Relaxed structures: F-43m ZnTe(100) on I-4 ZnIn2Te4(100)

4 cells of ZnTe(100) on 1 of ZnIn2Te4(100), with [010] along [010]; the film is strained by +1.8% and +1.1% in the plane and −1.6% along its normal. The learned potential PET-MAD placed the film on the substrate, for up to three pairs of terminations. DFT then relaxed up to 6 Å on each side of the interface, with the rest of the substrate held and the rest of the film rigid, and the same atoms of each slab alone.

The interface (16 In, 56 Te and 32 Zn atoms), relaxed in r2SCAN+rVV10:
104
Lattice="6.1529 0 0 0 12.3832 0 0 0 57.6" pbc="T T F"
Te 4.676 10.902 7.22
Te 1.627 7.568 7.286
In 0.036 9.179 8.791
Zn 2.68 6.663 9.379
In 3.502 11.873 9.434
Te 1.449 4.566 10.368
Te 4.843 1.67 10.498
Te 4.487 7.923 10.729
Te 1.483 10.669 10.825
Zn 0.001 0.03 12.162
In 3.058 3.113 12.157
In 6.142 6.186 12.161
Te 4.524 10.746 13.463
Te 1.766 7.829 13.6
Te 1.31 1.637 13.782
Te 4.705 4.555 13.919
In 3.076 0 15.229
Zn 3.076 6.192 15.229
In 0 9.287 15.229
Te 1.447 4.555 16.54
Te 4.843 1.637 16.677
Te 4.387 7.829 16.858
Te 1.629 10.746 16.995
Zn 0 0 18.306
In 3.076 3.096 18.306
In 0 6.192 18.306
Te 4.524 10.746 19.616
Te 1.766 7.829 19.753
Te 1.31 1.637 19.935
Te 4.705 4.555 20.072
In 3.076 0 21.382
Zn 3.076 6.192 21.382
In 0 9.287 21.382
Te 1.447 4.555 22.693
Te 4.843 1.637 22.83
Te 4.387 7.829 23.011
Te 1.629 10.746 23.148
Zn 0 0 24.459
In 3.076 3.096 24.459
In 0 6.192 24.459
Te 4.524 10.746 25.769
Te 1.766 7.829 25.906
Te 1.31 1.637 26.088
Te 4.705 4.555 26.225
Zn 3.096 6.206 27.526
In 0.002 9.297 27.535
In 3.058 12.362 27.522
Te 1.436 4.575 28.83
Te 4.859 1.607 28.952
Te 4.388 7.841 29.163
Te 1.626 10.747 29.305
In 3.059 3.052 30.513
In 0.095 6.306 30.575
Zn 6.037 12.285 30.621
Te 4.524 10.736 32.029
Te 1.703 7.944 32.09
Te 1.47 1.45 32.178
Te 4.609 4.669 32.249
Zn 6.132 9.347 33.543
Zn 3.18 12.283 33.604
Zn 0.023 3.062 33.702
Zn 2.969 6.306 33.67
Te 4.603 1.537 35.132
Te 1.538 4.654 35.139
Te 4.633 7.769 35.109
Te 1.54 10.841 35.112
Zn 3.084 3.098 36.624
Zn 6.137 6.218 36.617
Zn 3.077 9.299 36.604
Zn 0.017 12.374 36.611
Te 1.543 1.554 38.105
Te 4.62 4.649 38.105
Te 1.543 7.745 38.105
Te 4.62 10.841 38.105
Zn 3.081 0.006 39.603
Zn 0.005 3.102 39.603
Zn 3.081 6.197 39.603
Zn 0.005 9.293 39.603
Te 4.62 1.554 41.1
Te 1.543 4.649 41.1
Te 4.62 7.745 41.1
Te 1.543 10.841 41.1
Zn 0.005 0.006 42.597
Zn 3.081 3.102 42.597
Zn 0.005 6.197 42.597
Zn 3.081 9.293 42.597
Te 1.543 1.554 44.094
Te 4.62 4.649 44.094
Te 1.543 7.745 44.094
Te 4.62 10.841 44.094
Zn 6.141 3.119 45.584
Zn 3.096 6.178 45.584
Zn 6.141 9.31 45.584
Zn 3.096 12.369 45.584
Te 4.619 1.552 47.095
Te 1.54 4.65 47.103
Te 4.619 7.744 47.095
Te 1.54 10.842 47.103
Zn 0.423 0.427 48.463
Zn 2.661 2.681 48.462
Zn 0.423 6.619 48.463
Zn 2.661 8.872 48.462
Te 1.539 1.555 50.38
Te 1.539 7.746 50.38

The strained slab of F-43m ZnTe(100) alone (24 Te and 24 Zn atoms), relaxed in r2SCAN+rVV10:
48
Lattice="6.1529 0 0 0 12.3832 0 0 0 32" pbc="T T F"
Te 4.61 4.646 6.712
Te 4.611 10.839 6.715
Zn 5.738 3.527 8.623
Zn 3.498 5.782 8.622
Zn 5.737 9.718 8.626
Zn 3.498 11.975 8.624
Te 4.619 1.557 9.996
Te 1.541 4.653 10.003
Te 4.619 7.747 9.996
Te 1.541 10.845 10.004
Zn 0.017 0.025 11.513
Zn 3.064 3.087 11.512
Zn 0.017 6.216 11.513
Zn 3.064 9.278 11.512
Te 1.543 1.554 13.005
Te 4.62 4.649 13.005
Te 1.543 7.745 13.005
Te 4.62 10.841 13.005
Zn 3.081 0.006 14.502
Zn 0.005 3.102 14.502
Zn 3.081 6.197 14.502
Zn 0.005 9.293 14.502
Te 4.62 1.554 15.999
Te 1.543 4.649 15.999
Te 4.62 7.745 15.999
Te 1.543 10.841 15.999
Zn 0.005 0.006 17.497
Zn 3.081 3.102 17.497
Zn 0.005 6.197 17.497
Zn 3.081 9.293 17.497
Te 1.543 1.554 18.994
Te 4.62 4.649 18.994
Te 1.543 7.745 18.994
Te 4.62 10.841 18.994
Zn 6.141 3.119 20.484
Zn 3.096 6.178 20.484
Zn 6.141 9.31 20.484
Zn 3.096 12.369 20.484
Te 4.619 1.552 21.994
Te 1.54 4.65 22.003
Te 4.619 7.744 21.994
Te 1.54 10.842 22.003
Zn 0.423 0.427 23.363
Zn 2.661 2.681 23.362
Zn 0.423 6.619 23.363
Zn 2.661 8.872 23.362
Te 1.539 1.555 25.279
Te 1.539 7.746 25.279

The interface (16 In, 56 Te and 32 Zn atoms), relaxed in r2SCAN+rVV10:
104
Lattice="6.1529 0 0 0 12.3832 0 0 0 56" pbc="T T F"
Te 4.676 10.902 6.547
Te 1.627 7.568 6.613
In 0.036 9.179 8.117
Zn 2.68 6.663 8.706
In 3.502 11.873 8.761
Te 1.449 4.566 9.695
Te 4.843 1.67 9.825
Te 4.487 7.923 10.056
Te 1.483 10.669 10.152
Zn 0.001 0.03 11.489
In 3.058 3.113 11.484
In 6.142 6.186 11.488
Te 4.524 10.746 12.79
Te 1.766 7.829 12.927
Te 1.31 1.637 13.109
Te 4.705 4.555 13.246
In 3.076 0 14.556
Zn 3.076 6.192 14.556
In 0 9.287 14.556
Te 1.447 4.555 15.867
Te 4.843 1.637 16.004
Te 4.387 7.829 16.185
Te 1.629 10.746 16.322
Zn 0 0 17.633
In 3.076 3.096 17.633
In 0 6.192 17.633
Te 4.524 10.746 18.943
Te 1.766 7.829 19.08
Te 1.31 1.637 19.262
Te 4.705 4.555 19.399
In 3.076 0 20.709
Zn 3.076 6.192 20.709
In 0 9.287 20.709
Te 1.447 4.555 22.02
Te 4.843 1.637 22.157
Te 4.387 7.829 22.338
Te 1.629 10.746 22.475
Zn 0 0 23.786
In 3.076 3.096 23.786
In 0 6.192 23.786
Te 4.524 10.746 25.096
Te 1.766 7.829 25.233
Te 1.31 1.637 25.415
Te 4.705 4.555 25.552
Zn 3.103 6.243 26.865
In 6.151 9.279 26.871
In 3.05 12.343 26.859
Te 4.71 1.729 28.244
Te 1.608 4.475 28.15
Te 4.415 7.835 28.561
Te 1.599 10.739 28.675
Zn 0.284 0.431 29.611
In 5.833 5.675 29.676
In 3.034 2.994 30.181
Te 1.468 1.311 31.664
Te 4.392 4.786 31.823
Zn 6.129 3.016 33.251
Te 4.502 1.337 34.28
Te 1.655 4.661 34.274
Te 4.429 7.521 34.295
Zn 0.017 9.233 34.299
Te 1.765 10.935 34.274
Zn 3.099 3.002 35.787
Zn 6.143 6.077 35.81
Zn 0.045 12.381 35.8
Zn 3.081 9.237 35.882
Te 1.568 1.493 37.344
Te 4.624 4.548 37.329
Te 1.53 7.654 37.328
Te 4.671 10.779 37.329
Zn 0.021 3.022 38.825
Zn 3.098 6.118 38.825
Zn 0.021 9.214 38.825
Zn 3.098 12.31 38.825
Te 4.636 1.475 40.323
Te 1.56 4.57 40.323
Te 4.636 7.666 40.323
Te 1.56 10.762 40.323
Zn 3.098 3.022 41.82
Zn 0.021 6.118 41.82
Zn 3.098 9.214 41.82
Zn 0.021 12.31 41.82
Te 1.56 1.475 43.317
Te 4.636 4.57 43.317
Te 1.56 7.666 43.317
Te 4.636 10.762 43.317
Zn 0.021 3.022 44.814
Zn 3.098 6.118 44.814
Zn 0.021 9.214 44.814
Zn 3.098 12.31 44.814
Te 4.628 1.466 46.311
Te 1.568 4.58 46.313
Te 4.628 7.658 46.311
Te 1.568 10.771 46.313
Zn 3.1 3.022 47.826
Zn 0.02 6.119 47.828
Zn 3.1 9.214 47.826
Zn 0.02 12.31 47.828
Te 1.376 1.66 49.392
Te 4.818 4.389 49.397
Zn 3.096 6.12 49.434
Te 1.376 7.851 49.392
Te 4.818 10.581 49.397
Zn 3.096 12.312 49.434

The strained slab of F-43m ZnTe(100) alone (24 Te and 24 Zn atoms), relaxed in r2SCAN+rVV10:
48
Lattice="6.1529 0 0 0 12.3832 0 0 0 28.8" pbc="T T F"
Te 4.439 1.292 6.831
Zn 0.005 3.025 6.782
Te 1.727 4.753 6.825
Te 4.438 7.485 6.827
Zn 0.004 9.218 6.787
Te 1.728 10.945 6.828
Zn 3.079 3.021 8.396
Zn 0.004 6.117 8.396
Zn 3.078 9.211 8.396
Zn 0.004 12.307 8.399
Te 1.535 1.48 9.914
Te 4.631 4.558 9.913
Te 1.535 7.67 9.914
Te 4.629 10.748 9.914
Zn 0.007 3.019 11.409
Zn 3.083 6.115 11.409
Zn 0.007 9.211 11.409
Zn 3.083 12.306 11.409
Te 4.622 1.471 12.906
Te 1.545 4.567 12.906
Te 4.622 7.663 12.906
Te 1.545 10.759 12.906
Zn 3.083 3.019 14.404
Zn 0.007 6.115 14.404
Zn 3.083 9.211 14.404
Zn 0.007 12.306 14.404
Te 1.545 1.471 15.901
Te 4.622 4.567 15.901
Te 1.545 7.663 15.901
Te 4.622 10.759 15.901
Zn 0.007 3.019 17.398
Zn 3.083 6.115 17.398
Zn 0.007 9.211 17.398
Zn 3.083 12.306 17.398
Te 4.614 1.463 18.895
Te 1.554 4.576 18.897
Te 4.614 7.655 18.895
Te 1.554 10.768 18.897
Zn 3.086 3.019 20.41
Zn 0.006 6.115 20.412
Zn 3.086 9.211 20.41
Zn 0.006 12.307 20.412
Te 1.361 1.656 21.976
Te 4.803 4.386 21.981
Zn 3.081 6.117 22.018
Te 1.361 7.848 21.976
Te 4.803 10.577 21.981
Zn 3.081 12.308 22.018
